Relaxed structures from a DFT study of C2H2 adsorbed on hydroxylated α-Al2O3(0001), with 15.3 bridging OH per nm²

They can include metastable forms and reference structures, such as a clean host or a free molecule. Learned potentials proposed many of the starting structures, and made any amorphous part.

The free adsorbate (C2H2), relaxed in r2SCAN+rVV10:
4
C2H2
C -0.537 -0.206 -0.166
C 0.537 0.207 0.165
H -1.49 -0.573 -0.459
H 1.49 0.573 0.459

A slab (Al49C2H23O84), relaxed in r2SCAN+rVV10 with the first 35 atoms held:
158
Lattice="12.5758 0 0 -6.2879 10.891 0 0 0 28" pbc="T T F"
Al 0.001 0 5
Al 8.085 1.556 5
Al 3.594 3.112 5
Al -0.897 4.668 5
Al 7.187 6.224 5
Al 2.696 7.78 5
Al -1.796 9.335 5
O 11.002 0.59 5.137
O 1.299 1.069 5.137
O 3.871 1.453 5.137
O 6.511 2.146 5.137
O 9.383 2.625 5.137
O -0.621 3.009 5.137
O 2.019 3.702 5.137
O 4.892 4.181 5.137
O 7.464 4.565 5.137
O -2.472 5.258 5.137
O 0.401 5.737 5.137
O 2.972 6.121 5.137
O 5.612 6.814 5.137
O -4.091 7.293 5.137
O -1.519 7.677 5.137
O 1.121 8.369 5.137
O 3.994 8.848 5.137
O 6.565 9.233 5.137
O -3.37 9.925 5.137
O -0.498 10.404 5.137
O 2.074 10.789 5.137
Al 5.391 1.038 6.002
Al 0.899 2.594 6.002
Al 8.984 4.149 6.002
Al 4.492 5.705 6.002
Al 0.001 7.261 6.002
Al -4.49 8.817 6.002
Al 3.594 10.373 6.002
Al 2.696 0.519 6.28
Al 10.78 2.075 6.28
Al 6.289 3.631 6.281
Al 1.798 5.187 6.28
Al -2.694 6.743 6.28
Al 5.39 8.299 6.281
Al 0.899 9.854 6.28
O 4.276 0.065 7.28
O 6.789 0.559 7.278
O 9.598 0.933 7.279
O -0.216 1.621 7.279
O 2.298 2.115 7.277
O 5.107 2.489 7.278
O 7.869 3.177 7.281
O 10.381 3.672 7.278
O 0.615 4.045 7.277
O 3.378 4.733 7.279
O 5.891 5.227 7.277
O 8.7 5.601 7.279
O -1.115 6.289 7.28
O 1.398 6.782 7.278
O 4.208 7.156 7.279
O 6.97 7.845 7.28
O -3.092 8.338 7.278
O -0.284 8.712 7.278
O 2.479 9.401 7.28
O 4.992 9.894 7.278
O -4.775 10.268 7.279
Al -0.897 4.666 8.149
Al 7.187 6.222 8.149
Al -1.795 9.334 8.149
Al 0.001 -0.001 8.15
Al 8.086 1.554 8.151
Al 3.594 3.11 8.15
Al 2.696 7.778 8.152
Al 5.388 1.039 8.611
Al 0.897 2.595 8.611
Al 8.98 4.15 8.611
Al 4.487 5.706 8.612
Al -0.001 7.261 8.61
Al -4.495 8.819 8.61
Al 3.591 10.372 8.611
O 8.361 0.121 9.463
O 11.185 0.478 9.467
O 1.112 0.965 9.465
O 3.87 1.676 9.463
O 6.695 2.034 9.468
O 9.197 2.522 9.467
O -0.626 3.231 9.458
O 2.206 3.589 9.462
O 4.707 4.076 9.464
O 7.463 4.789 9.464
O -2.29 5.146 9.473
O 0.211 5.63 9.464
O 2.969 6.344 9.463
O 5.796 6.701 9.467
O 8.297 7.189 9.464
O -1.521 7.899 9.464
O 1.304 8.258 9.465
O 3.806 8.743 9.466
O 6.563 9.456 9.463
O -3.187 9.814 9.466
O -0.684 10.299 9.465
Al 2.696 0.519 10.385
Al 10.78 2.074 10.386
Al 6.29 3.629 10.386
Al 1.799 5.183 10.391
Al -2.698 6.742 10.382
Al 5.389 8.297 10.387
Al 0.901 9.852 10.385
Al 12.553 0.02 10.721
Al 8.063 1.576 10.723
Al 3.573 3.133 10.72
Al -0.913 4.683 10.718
Al 7.162 6.244 10.72
Al 2.672 7.795 10.726
Al -1.818 9.359 10.72
O 6.939 0.442 11.609
H 4.82 0.602 11.65
O 9.605 1.103 11.568
O -0.422 1.543 11.625
O 2.446 2 11.607
H 0.331 2.158 11.641
O 5.113 2.654 11.567
O 7.662 3.097 11.629
O -2.035 3.56 11.62
O 0.628 4.204 11.552
O 3.169 4.651 11.626
O 6.042 5.11 11.611
O 8.706 5.773 11.573
O -1.309 6.22 11.626
O 1.533 6.669 11.592
H -0.556 6.839 11.593
O 4.215 7.32 11.566
O 6.764 7.765 11.628
O -2.946 8.225 11.605
H 7.513 8.384 11.646
O -0.279 8.878 11.568
O 2.271 9.319 11.628
O 5.139 9.779 11.608
O -4.769 10.435 11.567
O -2.22 10.877 11.628
H 8.416 3.711 11.655
H 3.914 5.274 11.657
H 3.025 9.931 11.651
H 7.333 0.156 12.436
H 2.84 1.717 12.436
H -1.626 3.26 12.436
H 6.442 4.822 12.434
H -2.557 7.957 12.44
H 5.529 9.494 12.438
H 9.774 1.359 12.474
H 5.28 2.916 12.471
H 0.832 4.375 12.473
H 8.841 6.063 12.475
H 1.827 6.401 12.466
H 4.378 7.563 12.476
H -0.103 9.131 12.473
H -4.604 10.699 12.472
H -0.716 5.86 13.581
C 0.015 5.561 14.311
C 0.888 5.196 15.052
H 1.65 4.878 15.72

A slab (Al49C2H23O84), relaxed in r2SCAN+rVV10 with the first 35 atoms held:
158
Lattice="12.5758 0 0 -6.2879 10.891 0 0 0 28" pbc="T T F"
Al 0.001 0 5
Al 8.085 1.556 5
Al 3.594 3.112 5
Al -0.897 4.668 5
Al 7.187 6.224 5
Al 2.696 7.78 5
Al -1.796 9.335 5
O 11.002 0.59 5.137
O 1.299 1.069 5.137
O 3.871 1.453 5.137
O 6.511 2.146 5.137
O 9.383 2.625 5.137
O -0.621 3.009 5.137
O 2.019 3.702 5.137
O 4.892 4.181 5.137
O 7.464 4.565 5.137
O -2.472 5.258 5.137
O 0.401 5.737 5.137
O 2.972 6.121 5.137
O 5.612 6.814 5.137
O -4.091 7.293 5.137
O -1.519 7.677 5.137
O 1.121 8.369 5.137
O 3.994 8.848 5.137
O 6.565 9.233 5.137
O -3.37 9.925 5.137
O -0.498 10.404 5.137
O 2.074 10.789 5.137
Al 5.391 1.038 6.002
Al 0.899 2.594 6.002
Al 8.984 4.149 6.002
Al 4.492 5.705 6.002
Al 0.001 7.261 6.002
Al -4.49 8.817 6.002
Al 3.594 10.373 6.002
Al 2.696 0.519 6.281
Al 10.78 2.075 6.281
Al 6.289 3.631 6.281
Al 1.797 5.187 6.281
Al -2.694 6.742 6.281
Al 5.39 8.299 6.281
Al 0.899 9.854 6.281
O 4.275 0.066 7.282
O 6.788 0.56 7.278
O 9.598 0.933 7.278
O -0.216 1.621 7.28
O 2.298 2.115 7.278
O 5.107 2.489 7.28
O 7.868 3.177 7.281
O 10.381 3.671 7.278
O 0.615 4.045 7.279
O 3.377 4.733 7.28
O 5.891 5.227 7.278
O 8.699 5.6 7.279
O -1.114 6.289 7.281
O 1.399 6.782 7.279
O 4.208 7.156 7.279
O 6.97 7.845 7.28
O -3.092 8.338 7.279
O -0.283 8.713 7.279
O 2.479 9.4 7.28
O 4.992 9.894 7.277
O -4.774 10.268 7.279
Al 8.086 1.554 8.149
Al 3.594 3.111 8.15
Al 7.188 6.222 8.15
Al -0.897 4.666 8.153
Al 2.696 7.779 8.151
Al -1.795 9.334 8.152
Al -6.287 10.89 8.151
Al 5.387 1.038 8.612
Al 0.895 2.594 8.612
Al 8.982 4.149 8.61
Al 4.488 5.707 8.611
Al -0.002 7.261 8.612
Al -4.493 8.818 8.611
Al 3.592 10.374 8.611
O 8.356 0.119 9.459
O 11.189 0.477 9.463
O 1.115 0.964 9.465
O 3.87 1.678 9.465
O 6.693 2.034 9.473
O 9.194 2.518 9.465
O -0.624 3.232 9.464
O 2.203 3.59 9.468
O 4.705 4.077 9.465
O 7.462 4.787 9.465
O -2.289 5.146 9.466
O 0.213 5.631 9.467
O 2.97 6.344 9.464
O 5.796 6.702 9.467
O 8.299 7.187 9.466
O -1.52 7.901 9.464
O 1.304 8.257 9.468
O 3.807 8.744 9.466
O 6.565 9.455 9.463
O -3.186 9.813 9.469
O -0.684 10.301 9.468
Al 2.697 0.518 10.387
Al 10.782 2.071 10.393
Al 6.285 3.631 10.383
Al 1.796 5.185 10.389
Al -2.692 6.74 10.386
Al 5.39 8.298 10.387
Al 0.899 9.853 10.387
Al 12.556 0.022 10.721
Al 8.069 1.571 10.718
Al 3.569 3.132 10.72
Al -0.922 4.683 10.727
Al 7.165 6.247 10.72
Al 2.672 7.799 10.722
Al -1.818 9.355 10.723
O 6.948 0.449 11.621
O 9.611 1.092 11.552
O -0.424 1.539 11.627
O 2.449 1.999 11.612
O 5.113 2.661 11.574
O 7.674 3.108 11.627
O 10.517 3.557 11.594
H 8.427 3.728 11.596
O 0.622 4.209 11.567
O 3.171 4.653 11.628
O 6.038 5.114 11.606
H 3.921 5.272 11.647
O 8.704 5.766 11.569
O -1.322 6.207 11.629
O 1.546 6.667 11.609
O 4.213 7.324 11.568
O 6.763 7.766 11.629
O -2.942 8.221 11.61
O -0.276 8.883 11.569
O 2.273 9.322 11.626
O 5.142 9.779 11.608
H 3.026 9.937 11.642
O -4.767 10.434 11.568
O -2.219 10.877 11.63
H 4.823 0.599 11.656
H 0.321 2.162 11.657
H -0.567 6.819 11.651
H 7.515 8.382 11.651
H 7.358 0.149 12.437
H 2.85 1.711 12.435
H 6.427 4.846 12.441
H 1.936 6.383 12.439
H -2.545 7.935 12.437
H 5.536 9.496 12.437
H 9.811 1.265 12.474
H 5.247 2.954 12.475
H -1.764 3.288 12.467
H 0.784 4.453 12.477
H 8.876 6.026 12.473
H 4.377 7.589 12.473
H -0.11 9.144 12.475
H -4.602 10.697 12.472
H 8.26 2.738 13.587
C 8.988 2.421 14.313
C 9.857 2.037 15.047
H 10.618 1.7 15.708

A slab (Al49C2H23O84), relaxed in r2SCAN+rVV10 with the first 35 atoms held:
158
Lattice="12.5758 0 0 -6.2879 10.891 0 0 0 28" pbc="T T F"
Al 0.001 0 5
Al 8.085 1.556 5
Al 3.594 3.112 5
Al -0.897 4.668 5
Al 7.187 6.224 5
Al 2.696 7.78 5
Al -1.796 9.335 5
O 11.002 0.59 5.137
O 1.299 1.069 5.137
O 3.871 1.453 5.137
O 6.511 2.146 5.137
O 9.383 2.625 5.137
O -0.621 3.009 5.137
O 2.019 3.702 5.137
O 4.892 4.181 5.137
O 7.464 4.565 5.137
O -2.472 5.258 5.137
O 0.401 5.737 5.137
O 2.972 6.121 5.137
O 5.612 6.814 5.137
O -4.091 7.293 5.137
O -1.519 7.677 5.137
O 1.121 8.369 5.137
O 3.994 8.848 5.137
O 6.565 9.233 5.137
O -3.37 9.925 5.137
O -0.498 10.404 5.137
O 2.074 10.789 5.137
Al 5.391 1.038 6.002
Al 0.899 2.594 6.002
Al 8.984 4.149 6.002
Al 4.492 5.705 6.002
Al 0.001 7.261 6.002
Al -4.49 8.817 6.002
Al 3.594 10.373 6.002
Al 2.696 0.519 6.281
Al 10.78 2.075 6.28
Al 6.288 3.631 6.281
Al 1.797 5.187 6.281
Al -2.694 6.743 6.281
Al 5.39 8.298 6.281
Al 0.899 9.854 6.281
O 4.276 0.066 7.28
O 6.789 0.559 7.278
O 9.598 0.933 7.28
O -0.217 1.621 7.281
O 2.297 2.115 7.278
O 5.106 2.489 7.279
O 7.868 3.177 7.281
O 10.382 3.671 7.278
O 0.614 4.044 7.279
O 3.377 4.733 7.281
O 5.891 5.227 7.278
O 8.699 5.6 7.279
O -1.114 6.289 7.28
O 1.399 6.782 7.279
O 4.208 7.157 7.279
O 6.97 7.845 7.28
O -3.092 8.338 7.277
O -0.283 8.712 7.279
O 2.479 9.401 7.281
O 4.991 9.895 7.279
O -4.775 10.268 7.278
Al 8.085 1.555 8.15
Al -6.286 10.889 8.15
Al 3.594 3.11 8.153
Al -0.897 4.667 8.15
Al 7.187 6.223 8.151
Al 2.697 7.778 8.152
Al -1.795 9.334 8.151
Al 5.386 1.038 8.612
Al 0.897 2.593 8.61
Al 8.979 4.152 8.611
Al 4.489 5.705 8.612
Al -0.002 7.262 8.611
Al -4.493 8.818 8.611
Al 3.591 10.374 8.612
O 8.361 0.122 9.465
O 11.184 0.478 9.474
O 1.11 0.962 9.465
O 3.867 1.676 9.464
O 6.694 2.034 9.468
O 9.196 2.522 9.465
O -0.623 3.231 9.465
O 2.203 3.591 9.466
O 4.705 4.075 9.467
O 7.461 4.788 9.464
O -2.288 5.146 9.467
O 0.214 5.632 9.466
O 2.971 6.345 9.464
O 5.795 6.701 9.468
O 8.298 7.188 9.465
O -1.52 7.899 9.463
O 1.306 8.257 9.469
O 3.807 8.745 9.468
O 6.56 9.455 9.459
O -3.183 9.812 9.463
O -0.682 10.3 9.465
Al 2.697 0.515 10.393
Al 10.776 2.075 10.383
Al 6.287 3.629 10.388
Al 1.8 5.184 10.386
Al -2.694 6.742 10.387
Al 5.391 8.297 10.387
Al 0.9 9.853 10.387
Al 12.561 0.015 10.719
Al 8.061 1.576 10.72
Al 3.57 3.127 10.726
Al -0.92 4.691 10.72
Al 7.163 6.244 10.722
Al 2.673 7.799 10.723
Al -1.817 9.357 10.721
O 6.941 0.443 11.612
O 9.604 1.105 11.574
O -0.41 1.553 11.627
O 2.432 2.002 11.593
H 0.342 2.173 11.594
O 5.113 2.653 11.566
O 7.662 3.098 11.628
O -2.047 3.558 11.606
H 8.412 3.716 11.647
O 0.619 4.211 11.569
O 3.169 4.651 11.629
O 6.038 5.112 11.609
O 8.705 5.768 11.568
O -1.321 6.21 11.629
O 1.55 6.665 11.61
O 4.215 7.327 11.569
O 6.764 7.766 11.626
O -2.943 8.224 11.608
H 7.518 8.381 11.642
O -0.276 8.878 11.568
O 2.273 9.321 11.63
O 5.151 9.784 11.621
O -4.762 10.428 11.553
O -2.22 10.874 11.627
H 4.812 0.607 11.657
H 3.924 5.263 11.651
H -0.569 6.826 11.651
H 3.027 9.934 11.655
H 7.342 0.154 12.435
H -1.658 3.29 12.441
H 6.428 4.827 12.439
H 1.946 6.379 12.436
H -2.548 7.941 12.437
H 5.562 9.484 12.436
H 9.738 1.397 12.475
H 2.724 1.736 12.468
H 5.275 2.898 12.477
H 0.792 4.47 12.473
H 8.868 6.033 12.473
H 4.381 7.587 12.475
H -0.11 9.141 12.472
H -4.559 10.602 12.475
H 0.197 1.204 13.588
C 0.936 0.908 14.312
C 1.817 0.55 15.044
H 2.589 0.235 15.705

A slab (Al49C2H23O84), relaxed in r2SCAN+rVV10 with the first 35 atoms held:
158
Lattice="12.5758 0 0 -6.2879 10.891 0 0 0 28" pbc="T T F"
Al 0.001 0 5
Al 8.085 1.556 5
Al 3.594 3.112 5
Al -0.897 4.668 5
Al 7.187 6.224 5
Al 2.696 7.78 5
Al -1.796 9.335 5
O 11.002 0.59 5.137
O 1.299 1.069 5.137
O 3.871 1.453 5.137
O 6.511 2.146 5.137
O 9.383 2.625 5.137
O -0.621 3.009 5.137
O 2.019 3.702 5.137
O 4.892 4.181 5.137
O 7.464 4.565 5.137
O -2.472 5.258 5.137
O 0.401 5.737 5.137
O 2.972 6.121 5.137
O 5.612 6.814 5.137
O -4.091 7.293 5.137
O -1.519 7.677 5.137
O 1.121 8.369 5.137
O 3.994 8.848 5.137
O 6.565 9.233 5.137
O -3.37 9.925 5.137
O -0.498 10.404 5.137
O 2.074 10.789 5.137
Al 5.391 1.038 6.002
Al 0.899 2.594 6.002
Al 8.984 4.149 6.002
Al 4.492 5.705 6.002
Al 0.001 7.261 6.002
Al -4.49 8.817 6.002
Al 3.594 10.373 6.002
Al 2.696 0.519 6.281
Al 10.78 2.075 6.281
Al 6.289 3.631 6.28
Al 1.797 5.187 6.281
Al -2.694 6.743 6.281
Al 5.39 8.299 6.281
Al 0.899 9.854 6.28
O 4.275 0.066 7.281
O 6.788 0.56 7.278
O 9.598 0.933 7.278
O -0.216 1.622 7.28
O 2.298 2.115 7.278
O 5.107 2.489 7.279
O 7.868 3.177 7.281
O 10.382 3.671 7.279
O 0.615 4.045 7.279
O 3.377 4.733 7.28
O 5.891 5.227 7.278
O 8.699 5.6 7.279
O -1.115 6.289 7.281
O 1.399 6.782 7.278
O 4.208 7.156 7.279
O 6.97 7.845 7.28
O -3.092 8.338 7.279
O -0.283 8.712 7.279
O 2.479 9.4 7.279
O 4.992 9.894 7.277
O -4.774 10.268 7.279
Al 8.086 1.554 8.148
Al 3.594 3.111 8.149
Al 7.188 6.222 8.15
Al -0.897 4.666 8.153
Al 2.695 7.779 8.151
Al -1.794 9.334 8.152
Al -6.287 10.89 8.151
Al 5.388 1.038 8.612
Al 0.895 2.594 8.612
Al 8.981 4.149 8.611
Al 4.488 5.707 8.611
Al -0.002 7.261 8.612
Al -4.493 8.818 8.611
Al 3.591 10.374 8.611
O 8.355 0.119 9.457
O 11.189 0.478 9.464
O 1.114 0.964 9.465
O 3.87 1.678 9.465
O 6.693 2.036 9.472
O 9.195 2.518 9.466
O -0.624 3.232 9.464
O 2.203 3.59 9.467
O 4.705 4.078 9.465
O 7.462 4.787 9.465
O -2.289 5.145 9.468
O 0.213 5.631 9.467
O 2.97 6.344 9.463
O 5.796 6.702 9.467
O 8.299 7.187 9.466
O -1.52 7.9 9.464
O 1.304 8.257 9.467
O 3.807 8.744 9.465
O 6.564 9.455 9.463
O -3.186 9.813 9.468
O -0.684 10.3 9.467
Al 2.697 0.518 10.388
Al 10.782 2.072 10.392
Al 6.285 3.631 10.384
Al 1.796 5.185 10.387
Al -2.692 6.741 10.387
Al 5.39 8.298 10.386
Al 0.899 9.852 10.391
Al 12.555 0.021 10.721
Al 8.068 1.569 10.714
Al 3.569 3.132 10.719
Al -0.921 4.685 10.726
Al 7.166 6.247 10.72
Al 2.672 7.799 10.721
Al -1.818 9.356 10.724
O 9.61 1.095 11.548
O 6.944 0.448 11.613
O -0.422 1.541 11.627
O 2.448 1.999 11.611
O 5.112 2.663 11.577
O 7.673 3.104 11.627
O -2.053 3.556 11.605
H 8.429 3.719 11.62
O 0.622 4.209 11.567
O 3.171 4.653 11.628
O 6.039 5.114 11.607
H 3.92 5.272 11.646
O 8.704 5.766 11.569
O -1.322 6.208 11.629
O 1.547 6.667 11.608
O 4.214 7.323 11.568
O 6.763 7.766 11.628
O -2.943 8.222 11.61
O -0.278 8.882 11.572
O 2.272 9.319 11.625
O 5.142 9.78 11.61
H 3.022 9.937 11.646
O -4.768 10.434 11.568
O -2.219 10.877 11.629
H 4.824 0.598 11.656
H 0.329 2.158 11.653
H -0.568 6.822 11.651
H 7.516 8.382 11.65
H 2.845 1.713 12.436
H -1.699 3.265 12.449
H 6.429 4.847 12.442
H 1.936 6.384 12.438
H -2.546 7.939 12.437
H 5.539 9.496 12.436
H 7.328 0.174 12.451
H 9.785 1.229 12.48
H 5.234 2.964 12.477
H 0.789 4.457 12.476
H 8.874 6.031 12.473
H 4.377 7.59 12.472
H -0.109 9.148 12.475
H -4.602 10.695 12.473
H 7.862 2.41 13.523
C 8.213 1.776 14.321
C 8.642 1.016 15.146
H 9.015 0.353 15.889
